Relaxed structures from a DFT study of these cases:
- the reaction O-H* + HfCp(NMe2)3 → O-Hf(C5H5)(NMe2)2* + HNMe2 (HfCp(NMe2)3 = (cyclopentadienyl)tris(dimethylamido)hafnium) on β-Si3N4(0001) with 6.0 OH and 6.0 NH per nm²
- the reaction O-H* + HfCp(NMe2)3 → O-Hf(NMe2)3* + CpH (HfCp(NMe2)3 = (cyclopentadienyl)tris(dimethylamido)hafnium) on β-Si3N4(0001) with 6.0 OH and 6.0 NH per nm²
- (cyclopentadienyl)tris(dimethylamido)hafnium adsorbed on β-Si3N4(0001) with 6.0 OH and 6.0 NH per nm²

They can include metastable forms and reference structures, such as a clean host or a free molecule. Learned potentials proposed many of the starting structures, and made any amorphous part.

A slab (C11H59HfN63O9Si45), relaxed in r2SCAN+rVV10 with the first 60 atoms held:
188
Lattice="13.1581 0 0 -6.5791 11.3953 0 0 0 30" pbc="T T F"
H 10.907 0.976 6
H 6.859 1.361 6
H 1.971 1.461 6
H 4.328 4.775 6
H 0.28 5.159 6
H 8.55 5.26 6
H -2.251 8.573 6
H 6.859 8.958 6
H 1.971 9.058 6
H 4.546 1.866 6.36
H -0.657 2.727 6.36
H 9.268 3.005 6.359
H -2.033 5.664 6.36
H 5.922 6.525 6.36
H 2.69 6.803 6.359
H 4.546 9.463 6.36
H -0.657 10.323 6.36
H -3.89 10.602 6.359
N 8.772 0 7.197
Si 10.487 0.212 7.197
Si 7.731 1.378 7.197
Si 1.52 2.207 7.197
N -0.203 2.392 7.197
N 4.609 2.426 7.197
N 8.752 2.779 7.197
N 2.193 3.798 7.197
Si 3.908 4.011 7.197
Si 1.152 5.177 7.197
Si 8.099 6.006 7.197
N -1.97 6.225 7.197
N 6.376 6.19 7.197
N 2.173 6.577 7.197
N -4.386 7.597 7.197
Si -2.672 7.809 7.197
Si 7.731 8.975 7.197
Si 1.52 9.804 7.197
N -0.203 9.989 7.197
N 4.609 10.023 7.197
N -4.406 10.375 7.197
N 4.386 0 8.649
N 10.985 1.02 8.649
N 1.97 1.372 8.649
N 6.782 1.406 8.649
Si 5.059 1.591 8.649
Si -1.152 2.42 8.649
Si 9.251 3.586 8.649
N -2.193 3.798 8.649
N 4.406 4.818 8.649
N 0.203 5.205 8.649
N 8.549 5.171 8.649
Si -1.52 5.39 8.649
Si 5.427 6.218 8.649
Si 2.672 7.384 8.649
N 4.386 7.597 8.649
N -2.173 8.617 8.649
N 1.97 8.969 8.649
N 6.782 9.003 8.649
Si 5.059 9.188 8.649
Si -1.152 10.017 8.649
Si -3.908 11.183 8.649
Si 10.492 0.2 10.096
Si 7.738 1.383 10.105
Si 1.507 2.208 10.102
N -0.22 2.398 10.098
N 4.607 2.413 10.097
N 8.765 2.787 10.099
N 2.188 3.799 10.12
Si 3.909 4.002 10.098
Si 1.159 5.189 10.098
Si 8.083 6.006 10.099
N -1.968 6.205 10.101
N 6.357 6.197 10.1
N 2.182 6.592 10.099
N -4.385 7.596 10.128
Si -2.663 7.796 10.1
Si 7.742 8.99 10.098
Si 1.505 9.805 10.096
N -0.219 9.986 10.098
N 4.62 10.009 10.1
N -4.394 10.39 10.101
N 2.198 11.39 10.115
N 10.997 0.998 11.548
N 6.804 1.401 11.546
N 4.373 4.829 11.541
N 1.939 8.97 11.549
N 1.948 1.378 11.557
Si 5.087 1.593 11.562
Si -1.161 2.408 11.56
Si 9.235 3.59 11.566
N 0.218 5.231 11.553
N 8.515 5.168 11.551
Si -1.504 5.381 11.562
Si 5.403 6.207 11.556
Si 2.667 7.404 11.559
N -2.155 8.586 11.555
N 6.804 9.025 11.554
Si 5.083 9.19 11.562
Si -1.161 10.009 11.562
Si -3.902 11.208 11.562
N -2.188 11.392 11.638
N 10.958 3.796 11.666
N 4.386 7.608 11.663
N 4.607 2.473 12.932
Si 10.463 0.223 13.007
Si 1.551 2.212 13.033
N -0.161 2.433 12.96
N 8.748 2.729 12.988
Si 3.906 4.001 13.012
Si 1.157 5.154 13.016
Si 8.106 6.012 13.013
N -2.017 6.234 12.975
N 6.401 6.226 12.968
N 2.184 6.536 12.976
Si -2.686 7.816 13.017
Si 7.739 8.959 13.018
Si 1.534 9.825 13.008
N -0.175 10.025 12.985
N 4.577 10.045 12.974
N -4.389 10.328 12.967
N 8.775 0.003 13.144
Si 7.669 1.357 13.071
N 2.201 3.8 13.158
N 8.773 7.59 13.17
H 9.553 2.583 13.598
H -0.466 3.149 13.619
H -2.502 5.609 13.619
H 2.977 6.407 13.606
H 6.104 6.959 13.612
H 4.085 9.42 13.614
H -3.619 10.256 13.63
H -0.429 10.817 13.592
H 5.144 2.115 13.735
H 8.489 4.171 14.066
H 1.921 8 14.135
H -1.298 9.062 14.13
H 11.854 1.416 14.199
H 5.293 5.201 14.178
H -0.574 5.761 14.193
H 6.008 9.56 14.198
H 1.812 0.42 14.25
O 10.942 1.092 14.314
O 6.656 1.304 14.288
O 4.392 4.857 14.325
O 0.168 5.143 14.318
O 8.602 5.124 14.295
O -2.188 8.688 14.309
O 6.748 8.937 14.319
O 2.067 8.955 14.293
O 1.962 1.371 14.363
H 6.93 1.96 15.639
H 4.111 1.901 15.76
H -2.42 10.621 15.861
H 0.388 8.656 16.03
H 9.024 3.184 16.146
H 9.054 1.42 16.245
H 7.13 4.35 16.162
H 2.276 10.184 16.477
N 7.167 2.287 16.641
H 5.558 3.663 16.6
C 4.084 1.303 16.658
C 8.644 2.321 16.701
C -2.497 11.29 16.706
C 6.622 3.648 16.829
H -1.157 8.904 16.856
C -0.077 8.942 16.979
N 0.358 10.263 17.383
C 1.816 10.332 17.46
H 8.987 2.399 17.735
H 0.217 8.192 17.726
H 2.149 11.305 17.848
Hf 6.194 0.659 17.864
H 6.778 3.984 17.857
C 3.993 1.787 17.987
H 2.211 9.572 18.148
C -2.573 10.897 18.065
H 3.954 2.826 18.28
H -2.576 9.883 18.435
C 3.942 0.673 18.86
N 6.977 1.069 19.697
H 5.958 2.915 19.77
H 3.875 0.71 19.937
H 1.411 10.661 20.071
C 6.579 2.274 20.4
C 7.74 0.2 20.571
H 7.454 2.866 20.705
H 8.676 0.679 20.894
H 6.005 2.043 21.31
H 0.592 11.35 21.48

A slab (C11H59HfN63O9Si45), relaxed in r2SCAN+rVV10 with the first 60 atoms held:
188
Lattice="13.1581 0 0 -6.5791 11.3953 0 0 0 30" pbc="T T F"
H 10.907 0.976 6
H 6.859 1.361 6
H 1.971 1.461 6
H 4.328 4.775 6
H 0.28 5.159 6
H 8.55 5.26 6
H -2.251 8.573 6
H 6.859 8.958 6
H 1.971 9.058 6
H 4.546 1.866 6.36
H -0.657 2.727 6.36
H 9.268 3.005 6.359
H -2.033 5.664 6.36
H 5.922 6.525 6.36
H 2.69 6.803 6.359
H 4.546 9.463 6.36
H -0.657 10.323 6.36
H -3.89 10.602 6.359
N 8.772 0 7.197
Si 10.487 0.212 7.197
Si 7.731 1.378 7.197
Si 1.52 2.207 7.197
N -0.203 2.392 7.197
N 4.609 2.426 7.197
N 8.752 2.779 7.197
N 2.193 3.798 7.197
Si 3.908 4.011 7.197
Si 1.152 5.177 7.197
Si 8.099 6.006 7.197
N -1.97 6.225 7.197
N 6.376 6.19 7.197
N 2.173 6.577 7.197
N -4.386 7.597 7.197
Si -2.672 7.809 7.197
Si 7.731 8.975 7.197
Si 1.52 9.804 7.197
N -0.203 9.989 7.197
N 4.609 10.023 7.197
N -4.406 10.375 7.197
N 4.386 0 8.649
N 10.985 1.02 8.649
N 1.97 1.372 8.649
N 6.782 1.406 8.649
Si 5.059 1.591 8.649
Si -1.152 2.42 8.649
Si 9.251 3.586 8.649
N -2.193 3.798 8.649
N 4.406 4.818 8.649
N 0.203 5.205 8.649
N 8.549 5.171 8.649
Si -1.52 5.39 8.649
Si 5.427 6.218 8.649
Si 2.672 7.384 8.649
N 4.386 7.597 8.649
N -2.173 8.617 8.649
N 1.97 8.969 8.649
N 6.782 9.003 8.649
Si 5.059 9.188 8.649
Si -1.152 10.017 8.649
Si -3.908 11.183 8.649
N 8.772 -0.001 10.116
Si 10.492 0.197 10.096
Si 7.739 1.389 10.099
Si 1.504 2.209 10.098
N -0.221 2.399 10.099
N 4.617 2.41 10.103
N 8.764 2.791 10.101
N 2.193 3.798 10.118
Si 3.913 3.996 10.098
Si 1.161 5.189 10.097
Si 8.083 6.008 10.097
N -1.967 6.208 10.099
N 6.357 6.196 10.101
N 2.187 6.589 10.099
N -4.386 7.597 10.119
Si -2.666 7.797 10.098
Si 7.741 8.989 10.099
Si 1.504 9.806 10.097
N -0.221 9.996 10.1
N 4.614 10.004 10.101
N -4.391 10.389 10.102
N 10.996 0.995 11.545
N 1.941 1.376 11.549
N 4.408 4.798 11.547
N 0.217 5.226 11.547
N 8.522 5.174 11.547
N -2.163 8.595 11.548
N 1.943 8.971 11.546
N 6.802 1.424 11.554
Si 5.082 1.595 11.573
Si -1.166 2.406 11.561
Si 9.24 3.604 11.565
Si -1.503 5.385 11.561
Si 5.415 6.202 11.567
Si 2.666 7.401 11.563
N 6.801 9.026 11.55
Si 5.08 9.184 11.565
Si -1.165 10.006 11.565
Si -3.911 11.204 11.566
N 4.388 0.006 11.668
N 10.961 3.797 11.663
N 4.387 7.597 11.667
Si 10.473 0.222 13.011
Si 7.731 1.356 13.021
Si 1.534 2.218 13.014
N -0.171 2.418 12.967
N 4.579 2.465 12.968
N 8.75 2.738 12.978
Si 3.882 4.025 13.013
Si 1.146 5.159 13.015
Si 8.121 6.02 13.012
N -2.012 6.242 12.965
N 6.416 6.21 12.972
N 2.172 6.535 12.97
Si -2.687 7.819 13.013
Si 7.733 8.959 13.017
Si 1.536 9.814 13.011
N -0.167 10.015 12.971
N 4.576 10.044 12.972
N -4.4 10.334 12.973
N 2.185 3.8 13.141
N -4.385 7.6 13.139
N 2.199 11.392 13.126
H 9.525 2.637 13.634
H -0.473 3.136 13.626
H -2.481 5.624 13.627
H 2.945 6.433 13.629
H 6.106 6.914 13.641
H 4.107 9.424 13.633
H -3.633 10.249 13.641
H -0.479 10.714 13.646
H 4.207 1.844 13.684
H 11.846 1.41 14.229
H 8.487 4.246 14.237
H -0.563 5.76 14.244
H 1.873 8.03 14.231
H 1.863 0.439 14.252
O 10.93 1.097 14.312
O 6.796 1.254 14.35
O 2.039 1.391 14.324
O 4.304 4.919 14.313
O 0.164 5.121 14.319
H 5.235 5.189 14.289
O 8.675 5.196 14.309
O -2.231 8.672 14.324
O 6.755 8.917 14.324
H -1.318 8.993 14.26
O 2.059 8.981 14.315
H 6.029 9.557 14.254
H 6.19 1.98 14.532
H 4.334 0.022 15.3
H 6.735 3.937 15.561
H 2.503 11.009 15.926
H -0.95 10.548 16.151
H 5.269 3.24 16.289
C -1.907 11.056 16.29
H 8.885 1.304 16.397
H 3.145 1.834 16.515
C 6.204 3.756 16.514
H -2.649 10.313 16.618
C 9.01 0.293 16.784
H 8.829 3.92 16.885
H 5.945 4.752 16.909
N 4.816 0.748 17.227
H 1.503 9.263 17.227
H 9.972 0.242 17.32
C 3.55 1.421 17.449
N 7.01 2.991 17.43
N 1.319 11.32 17.641
C 8.227 3.693 17.779
H 2.787 0.74 17.858
C 1.461 9.948 18.086
H 3.666 2.252 18.15
Hf 6.483 1.223 18.307
H 8.027 4.652 18.282
H 8.852 3.088 18.441
H 0.618 9.644 18.71
H 2.385 9.796 18.666
H 3.982 0.871 20.286
C 5.039 1.05 20.411
H 5.186 3.273 20.378
C 6.036 0.055 20.544
C 5.67 2.311 20.461
H -0.714 10.384 20.548
C 7.062 2.096 20.622
C 7.286 0.702 20.679
H 7.815 2.866 20.697
H 8.243 0.215 20.788

A slab (C11H59HfN63O9Si45), relaxed in r2SCAN+rVV10 with the first 60 atoms held:
188
Lattice="13.1581 0 0 -6.5791 11.3953 0 0 0 30" pbc="T T F"
H 10.907 0.976 6
H 6.859 1.361 6
H 1.971 1.461 6
H 4.328 4.775 6
H 0.28 5.159 6
H 8.55 5.26 6
H -2.251 8.573 6
H 6.859 8.958 6
H 1.971 9.058 6
H 4.546 1.866 6.36
H -0.657 2.727 6.36
H 9.268 3.005 6.359
H -2.033 5.664 6.36
H 5.922 6.525 6.36
H 2.69 6.803 6.359
H 4.546 9.463 6.36
H -0.657 10.323 6.36
H -3.89 10.602 6.359
N 8.772 0 7.197
Si 10.487 0.212 7.197
Si 7.731 1.378 7.197
Si 1.52 2.207 7.197
N -0.203 2.392 7.197
N 4.609 2.426 7.197
N 8.752 2.779 7.197
N 2.193 3.798 7.197
Si 3.908 4.011 7.197
Si 1.152 5.177 7.197
Si 8.099 6.006 7.197
N -1.97 6.225 7.197
N 6.376 6.19 7.197
N 2.173 6.577 7.197
N -4.386 7.597 7.197
Si -2.672 7.809 7.197
Si 7.731 8.975 7.197
Si 1.52 9.804 7.197
N -0.203 9.989 7.197
N 4.609 10.023 7.197
N -4.406 10.375 7.197
N 4.386 0 8.649
N 10.985 1.02 8.649
N 1.97 1.372 8.649
N 6.782 1.406 8.649
Si 5.059 1.591 8.649
Si -1.152 2.42 8.649
Si 9.251 3.586 8.649
N -2.193 3.798 8.649
N 4.406 4.818 8.649
N 0.203 5.205 8.649
N 8.549 5.171 8.649
Si -1.52 5.39 8.649
Si 5.427 6.218 8.649
Si 2.672 7.384 8.649
N 4.386 7.597 8.649
N -2.173 8.617 8.649
N 1.97 8.969 8.649
N 6.782 9.003 8.649
Si 5.059 9.188 8.649
Si -1.152 10.017 8.649
Si -3.908 11.183 8.649
Si 10.492 0.199 10.096
Si 7.737 1.384 10.108
Si 1.506 2.208 10.103
N -0.22 2.398 10.099
N 4.61 2.413 10.099
N 8.765 2.788 10.101
N 2.188 3.798 10.119
Si 3.909 4 10.095
Si 1.158 5.189 10.098
Si 8.084 6.006 10.099
N -1.97 6.205 10.1
N 6.358 6.198 10.099
N 2.18 6.592 10.098
N -4.385 7.597 10.129
Si -2.664 7.796 10.099
Si 7.742 8.991 10.098
Si 1.506 9.806 10.096
N -0.218 9.988 10.095
N 4.618 10.007 10.1
N -4.393 10.391 10.102
N 2.198 11.391 10.116
N 11 0.995 11.546
N 4.37 4.831 11.534
N 1.939 8.97 11.55
N 4.394 0.003 11.642
N 1.948 1.378 11.559
N 6.808 1.403 11.553
Si 5.092 1.6 11.569
Si -1.162 2.408 11.561
Si 9.232 3.589 11.572
N 0.214 5.229 11.55
N 8.516 5.169 11.553
Si -1.508 5.38 11.562
Si 5.402 6.208 11.553
Si 2.664 7.402 11.559
N -2.155 8.589 11.552
N 6.803 9.027 11.554
Si 5.081 9.188 11.56
Si -1.162 10.011 11.555
Si -3.899 11.21 11.563
N 10.957 3.794 11.668
N 4.384 7.606 11.661
N 4.61 2.492 12.933
Si 10.463 0.22 13.004
Si 1.554 2.212 13.037
N -0.16 2.43 12.964
N 8.745 2.73 12.992
Si 3.896 4.015 13.005
Si 1.15 5.157 13.015
Si 8.107 6.014 13.015
N -2.019 6.234 12.973
N 6.401 6.227 12.966
N 2.174 6.539 12.974
Si -2.686 7.818 13.016
Si 7.739 8.962 13.017
Si 1.534 9.823 13.01
N -0.177 10.03 12.978
N 4.572 10.038 12.973
N -4.385 10.33 12.969
N 8.777 0 13.148
Si 7.675 1.358 13.082
N 2.194 3.803 13.156
N -4.385 7.594 13.167
H 9.541 2.604 13.617
H -0.461 3.156 13.614
H -2.506 5.611 13.617
H 2.963 6.412 13.608
H 6.107 6.966 13.604
H 4.077 9.414 13.61
H -3.609 10.243 13.624
H -0.423 10.848 13.552
H 5.091 2.118 13.761
H 11.876 1.425 14.147
H 8.473 4.195 14.138
H -1.299 9.086 14.078
H 1.833 0.416 14.227
H 5.266 5.246 14.155
H -0.581 5.758 14.196
H 1.89 8.006 14.162
H 6.001 9.56 14.184
O 10.971 1.088 14.299
O 6.66 1.289 14.294
O 4.361 4.911 14.297
O 0.16 5.138 14.317
O 8.609 5.152 14.31
O -2.176 8.696 14.298
O 6.746 8.944 14.317
O 2.044 8.96 14.308
O 1.976 1.367 14.364
H 6.545 0.781 15.722
H -0.236 9.828 15.844
H -2.159 11.253 15.753
H 10.157 2.89 15.918
H 6.891 2.934 16.006
H 5.349 3.77 16.117
H 6.872 4.667 16.329
C 4.773 0.404 16.632
H 10.494 0.581 16.616
H 4.422 1.433 16.558
C 6.351 3.728 16.554
H 1.262 10.389 16.581
N 6.25 0.378 16.683
C 0.176 10.388 16.686
H 9.001 3.918 16.787
C 9.717 3.105 16.899
N 9.091 1.914 17.451
H 10.531 3.456 17.549
H -2.232 11.337 17.524
C 10.072 0.847 17.591
H -0.107 9.873 17.606
N 6.297 3.464 17.991
H 3.043 11.342 18.018
H 10.901 1.152 18.247
Hf 7.222 1.717 18.186
H 4.536 4.562 18.326
H 6.034 5.468 18.562
C 5.566 4.485 18.698
H -1.173 10.869 19.591
H 1.48 10.463 19.657
H 5.533 4.267 19.765
C 6.149 0.194 19.898
C 0.972 11.374 19.936
C 5.895 1.506 20.349
C 8.163 1.163 20.406
H 4.926 1.977 20.412
H 9.222 1.323 20.535
C 7.139 2.112 20.649
H 7.288 3.123 20.996

A slab (C11H59HfN63O9Si45), relaxed in r2SCAN+rVV10 with the first 60 atoms held:
188
Lattice="13.1581 0 0 -6.5791 11.3953 0 0 0 30" pbc="T T F"
H 10.907 0.976 6
H 6.859 1.361 6
H 1.971 1.461 6
H 4.328 4.775 6
H 0.28 5.159 6
H 8.55 5.26 6
H -2.251 8.573 6
H 6.859 8.958 6
H 1.971 9.058 6
H 4.546 1.866 6.36
H -0.657 2.727 6.36
H 9.268 3.005 6.359
H -2.033 5.664 6.36
H 5.922 6.525 6.36
H 2.69 6.803 6.359
H 4.546 9.463 6.36
H -0.657 10.323 6.36
H -3.89 10.602 6.359
N 8.772 0 7.197
Si 10.487 0.212 7.197
Si 7.731 1.378 7.197
Si 1.52 2.207 7.197
N -0.203 2.392 7.197
N 4.609 2.426 7.197
N 8.752 2.779 7.197
N 2.193 3.798 7.197
Si 3.908 4.011 7.197
Si 1.152 5.177 7.197
Si 8.099 6.006 7.197
N -1.97 6.225 7.197
N 6.376 6.19 7.197
N 2.173 6.577 7.197
N -4.386 7.597 7.197
Si -2.672 7.809 7.197
Si 7.731 8.975 7.197
Si 1.52 9.804 7.197
N -0.203 9.989 7.197
N 4.609 10.023 7.197
N -4.406 10.375 7.197
N 4.386 0 8.649
N 10.985 1.02 8.649
N 1.97 1.372 8.649
N 6.782 1.406 8.649
Si 5.059 1.591 8.649
Si -1.152 2.42 8.649
Si 9.251 3.586 8.649
N -2.193 3.798 8.649
N 4.406 4.818 8.649
N 0.203 5.205 8.649
N 8.549 5.171 8.649
Si -1.52 5.39 8.649
Si 5.427 6.218 8.649
Si 2.672 7.384 8.649
N 4.386 7.597 8.649
N -2.173 8.617 8.649
N 1.97 8.969 8.649
N 6.782 9.003 8.649
Si 5.059 9.188 8.649
Si -1.152 10.017 8.649
Si -3.908 11.183 8.649
N 8.772 -0.001 10.115
Si 10.492 0.197 10.096
Si 7.74 1.389 10.096
Si 1.507 2.209 10.1
N -0.22 2.397 10.101
N 4.613 2.408 10.101
N 8.766 2.789 10.099
N 2.193 3.799 10.118
Si 3.913 3.997 10.098
Si 1.161 5.189 10.097
Si 8.084 6.008 10.098
N -1.967 6.207 10.1
N 6.358 6.196 10.099
N 2.187 6.589 10.1
N -4.386 7.597 10.118
Si -2.666 7.796 10.099
Si 7.741 8.988 10.097
Si 1.502 9.806 10.098
N -0.223 9.995 10.102
N 4.613 10.005 10.1
N -4.395 10.391 10.104
N 10.996 0.994 11.545
N 6.797 1.424 11.545
N 4.414 4.797 11.546
N 0.219 5.227 11.546
N 8.524 5.172 11.547
N 1.941 8.971 11.547
N 6.798 9.017 11.545
N 1.947 1.381 11.554
Si 5.076 1.588 11.567
Si -1.162 2.402 11.565
Si 9.246 3.603 11.561
Si -1.502 5.386 11.564
Si 5.415 6.205 11.563
Si 2.665 7.403 11.563
N -2.165 8.592 11.551
Si 5.08 9.185 11.565
Si -1.168 10.003 11.568
Si -3.921 11.201 11.575
N 4.382 0.001 11.671
N -2.191 3.796 11.665
N 4.386 7.598 11.666
Si 10.466 0.222 13.007
Si 7.735 1.354 13.004
Si 1.54 2.22 13.019
N -0.166 2.408 12.974
N 4.574 2.455 12.967
N 8.755 2.733 12.965
Si 3.889 4.024 13.011
Si 1.15 5.161 13.011
Si 8.116 6.01 13.015
N -2.01 6.244 12.97
N 6.411 6.208 12.97
N 2.173 6.538 12.971
Si -2.69 7.821 13.019
Si 7.73 8.948 13.012
Si 1.533 9.811 13.013
N -0.17 10.01 12.973
N 4.576 10.046 12.973
N -4.425 10.333 12.972
N 2.192 3.806 13.133
N 8.772 7.59 13.14
N 2.194 11.389 13.122
H 9.525 2.635 13.627
H -0.477 3.12 13.634
H -2.476 5.623 13.632
H 2.941 6.446 13.635
H 6.114 6.93 13.628
H 4.106 9.427 13.634
H -0.478 10.716 13.643
H 4.147 1.837 13.657
H -3.697 10.311 13.684
H 8.452 4.229 14.24
H 5.256 5.207 14.245
H -0.558 5.756 14.249
O 10.888 1.111 14.31
O 6.79 1.285 14.327
H 11.817 1.385 14.277
O 4.338 4.897 14.32
O 0.168 5.113 14.315
O 8.64 5.179 14.318
H 1.867 8.045 14.266
O -2.24 8.677 14.332
O 6.737 8.865 14.307
H -1.326 8.994 14.271
O 2.065 8.993 14.322
H 6.02 9.517 14.26
O 2.089 1.469 14.357
H 6.084 1.945 14.35
H 1.791 0.567 14.522
H 4.388 0.277 15.168
H 6.487 11.237 15.479
H 5.144 2.742 15.919
H 0.585 3.388 16.201
C 4.392 0.063 16.254
H -0.351 1.37 16.335
H -2.944 10.69 16.429
C -0.162 0.307 16.479
H -1.204 11.019 16.483
H 3.077 4.209 16.617
H -5.245 9.49 16.576
C 5.185 2.23 16.898
N 4.138 1.246 17.048
H 6.179 1.774 16.989
H 5.526 11.263 16.953
C 1.07 3.433 17.164
N 1.033 0.087 17.256
C 2.388 3.885 17.383
C -5.379 10.055 17.509
H 5.102 3.01 17.655
H 6.895 9.636 18.012
Hf 2.377 1.416 18.071
H -4.513 9.874 18.147
C 0.506 3.083 18.415
H -0.488 2.694 18.579
C 2.646 3.812 18.773
H 3.569 4.075 19.268
C 1.481 3.319 19.413
H 4.96 0.291 19.531
N 2.886 0.409 19.767
C 4.195 0.065 20.275
H 0.857 0.333 20.32
H 1.364 3.146 20.472
H -2.32 10.389 20.519
C 1.846 0.089 20.722
H -4.737 10.411 20.965
H 4.438 0.617 21.197
H 1.968 0.636 21.671

A slab (C11H59HfN63O9Si45), relaxed in r2SCAN+rVV10 with the first 60 atoms held:
188
Lattice="13.1581 0 0 -6.5791 11.3953 0 0 0 30" pbc="T T F"
H 10.907 0.976 6
H 6.859 1.361 6
H 1.971 1.461 6
H 4.328 4.775 6
H 0.28 5.159 6
H 8.55 5.26 6
H -2.251 8.573 6
H 6.859 8.958 6
H 1.971 9.058 6
H 4.546 1.866 6.36
H -0.657 2.727 6.36
H 9.268 3.005 6.359
H -2.033 5.664 6.36
H 5.922 6.525 6.36
H 2.69 6.803 6.359
H 4.546 9.463 6.36
H -0.657 10.323 6.36
H -3.89 10.602 6.359
N 8.772 0 7.197
Si 10.487 0.212 7.197
Si 7.731 1.378 7.197
Si 1.52 2.207 7.197
N -0.203 2.392 7.197
N 4.609 2.426 7.197
N 8.752 2.779 7.197
N 2.193 3.798 7.197
Si 3.908 4.011 7.197
Si 1.152 5.177 7.197
Si 8.099 6.006 7.197
N -1.97 6.225 7.197
N 6.376 6.19 7.197
N 2.173 6.577 7.197
N -4.386 7.597 7.197
Si -2.672 7.809 7.197
Si 7.731 8.975 7.197
Si 1.52 9.804 7.197
N -0.203 9.989 7.197
N 4.609 10.023 7.197
N -4.406 10.375 7.197
N 4.386 0 8.649
N 10.985 1.02 8.649
N 1.97 1.372 8.649
N 6.782 1.406 8.649
Si 5.059 1.591 8.649
Si -1.152 2.42 8.649
Si 9.251 3.586 8.649
N -2.193 3.798 8.649
N 4.406 4.818 8.649
N 0.203 5.205 8.649
N 8.549 5.171 8.649
Si -1.52 5.39 8.649
Si 5.427 6.218 8.649
Si 2.672 7.384 8.649
N 4.386 7.597 8.649
N -2.173 8.617 8.649
N 1.97 8.969 8.649
N 6.782 9.003 8.649
Si 5.059 9.188 8.649
Si -1.152 10.017 8.649
Si -3.908 11.183 8.649
N 8.775 0.003 10.122
Si 10.493 0.201 10.099
Si 7.739 1.39 10.102
Si 1.504 2.207 10.099
N -0.222 2.4 10.101
N 4.616 2.407 10.101
N 8.767 2.791 10.099
N 2.192 3.798 10.125
Si 3.915 3.993 10.098
Si 1.16 5.19 10.097
Si 8.085 6.007 10.097
N -1.968 6.21 10.1
N 6.357 6.19 10.101
N 2.188 6.589 10.1
N 8.765 7.595 10.117
Si -2.671 7.801 10.107
Si 7.738 8.986 10.094
Si 1.511 9.807 10.099
N -0.215 9.995 10.099
N 4.614 10.008 10.098
N -4.401 10.388 10.094
N 1.936 1.37 11.55
N 0.22 5.233 11.549
N 1.99 8.991 11.545
N 6.793 9.029 11.545
N 11 0.995 11.553
N 6.8 1.424 11.557
Si 5.079 1.571 11.561
Si -1.166 2.413 11.563
Si 9.249 3.602 11.561
N 4.418 4.785 11.554
N 8.521 5.171 11.55
Si -1.504 5.406 11.572
Si 5.416 6.195 11.562
Si 2.67 7.408 11.558
N -2.192 8.6 11.55
Si 5.073 9.181 11.557
Si -1.165 9.988 11.563
Si -3.909 11.196 11.554
N -2.197 11.389 11.637
N -2.19 3.81 11.669
N 4.392 7.589 11.665
N -0.162 9.962 12.935
Si 10.465 0.219 13.016
Si 7.721 1.352 13.032
Si 1.535 2.21 13.016
N -0.17 2.427 12.975
N 4.564 2.427 12.97
N 8.771 2.723 12.962
Si 3.894 4.005 13.017
Si 1.157 5.154 13.009
Si 8.12 6.022 13.009
N 6.408 6.208 12.976
N -2.007 6.265 12.987
N 2.187 6.531 12.971
Si 7.737 8.958 12.999
Si 1.514 9.81 13.017
N 4.565 10.032 12.975
N -4.388 10.333 12.974
N 8.763 7.596 13.147
Si -2.666 7.877 13.078
N 2.195 3.792 13.158
N 2.19 11.389 13.164
H 4.096 1.798 13.623
H 9.548 2.623 13.615
H -0.459 3.166 13.617
H -2.512 5.633 13.608
H 2.972 6.419 13.614
H 6.111 6.948 13.613
H 4.058 9.41 13.606
H -3.562 10.143 13.56
H -0.736 9.755 13.76
H 1.942 0.386 14.111
H 5.973 9.559 14.135
H 11.855 1.424 14.184
H 6.013 2.015 14.191
H 8.472 4.222 14.197
H 5.279 5.21 14.184
H -0.588 5.73 14.16
H 1.889 8.006 14.175
O 10.953 1.081 14.318
O 2.045 1.342 14.304
O 4.374 4.873 14.317
O 0.156 5.112 14.297
O 8.637 5.176 14.318
O -2.255 8.787 14.311
O 2.024 8.96 14.325
O 6.729 8.958 14.297
O 6.774 1.43 14.352
H -0.177 7.933 15.412
H -3.093 8.729 15.68
H -4.953 10.228 15.909
H -0.925 10.282 15.912
H -2.114 6.194 16.004
H 7.784 7.968 16.187
H -3.387 10.958 16.342
C -0.307 7.445 16.366
H 5.555 0.554 16.459
C -4.13 10.215 16.627
H 0.512 11.079 16.575
C -1.348 6.539 16.684
N -3.513 8.869 16.656
C -0.574 10.976 16.689
H 9.027 6.845 16.762
C 8.606 7.84 16.893
C 0.477 7.638 17.524
H 1.343 8.278 17.598
H -4.533 10.472 17.608
H 8.223 7.934 17.912
C -1.208 6.165 18.036
Hf -1.712 8.659 17.979
N -0.96 10.518 18.017
H -1.855 5.49 18.576
C -0.092 6.859 18.566
H 5.585 1.024 18.921
H 7.129 0.172 19.047
C 6.039 0.032 19.055
H -3.255 10.345 19.414
H 0.273 6.8 19.58
N -2.485 8.416 19.826
H -0.826 11.048 20.037
C -3.315 9.563 20.179
H -4.371 9.28 20.289
H -1.87 6.586 20.642
C -2.508 7.433 20.884
H -3.526 7.056 21.057
H -2.989 10.016 21.125
H -2.159 7.865 21.832
